Relaxed crystal structures

CsHoZnTe3 (Cmcm), relaxed in PBE:
{"group": "Cmcm", "cell": {"a": 4.424, "b": 17.343, "c": 11.696}, "sites": [["Cs", "4c", 0, 0.252, 0.25], ["Ho", "4a", 0, 0, 0], ["Zn", "4c", 0, 0.5354, 0.25], ["Te", "4c", 0, 0.9399, 0.25], ["Te", "8f", 0, 0.3823, 0.5582]]}

CsLuCdTe3 (Cmcm), relaxed in PBE:
{"group": "Cmcm", "cell": {"a": 4.498, "b": 17.385, "c": 11.786}, "sites": [["Cs", "4c", 0, 0.2485, 0.25], ["Lu", "4a", 0, 0, 0], ["Cd", "4c", 0, 0.538, 0.25], ["Te", "4c", 0, 0.9356, 0.25], ["Te", "8f", 0, 0.3819, 0.5434]]}

CsAuTe (Cmcm), relaxed in PBE:
{"group": "Cmcm", "cell": {"a": 7.785, "b": 8.95, "c": 7.9}, "sites": [["Cs", "4c", 0, 0.6486, 0.25], ["Au", "4a", 0, 0, 0], ["Te", "4c", 0, 0.1918, 0.25]]}

CsSmTe2 (R-3m), relaxed in PBE:
{"group": "R-3m", "cell": {"a": 4.627, "c": 26.812}, "sites": [["Cs", "3a", 0, 0, 0], ["Sm", "3b", 0, 0, 0.5], ["Te", "6c", 0, 0, 0.231]]}

Cs2Hg3Te4 (Ibam), relaxed in PBE:
{"group": "Ibam", "cell": {"a": 7.104, "b": 13.297, "c": 15.647}, "sites": [["Cs", "8j", 0.2217, 0.3809, 0], ["Hg", "4a", 0, 0, 0.25], ["Hg", "8g", 0, 0.3027, 0.25], ["Te", "16k", 0.2162, 0.1342, 0.1414]]}

Cs2HfTe3 (C2/m), relaxed in PBE:
{"group": "C2/m", "cell": {"a": 16.027, "b": 8.158, "c": 11.394, "beta": 124.03}, "sites": [["Cs", "4i", 0.1786, 0, 0.8098], ["Cs", "4i", 0.4124, 0, 0.6286], ["Hf", "4i", 0.1171, 0, 0.1768], ["Te", "4i", 0.3016, 0, 0.2243], ["Te", "4i", 0.1194, 0, 0.4143], ["Te", "4g", 0, 0.2597, 0]]}

Cs4HfTe4 (P-43m), relaxed in PBE:
{"group": "P-43m", "cell": {"a": 7.795}, "sites": [["Hf", "1a", 0, 0, 0], ["Te", "4e", 0.2036, 0.2036, 0.2036], ["Cs", "4e", 0.7131, 0.7131, 0.7131]]}

Cs3BiTe3 (R3c), relaxed in PBE:
{"group": "R3c", "cell": {"a": 15.38, "c": 10.789}, "sites": [["Cs", "18b", 0.3948, 0.1178, 0.1667], ["Bi", "6a", 0, 0, 0.0983], ["Te", "18b", 0.19, 0.153, 0.992]]}
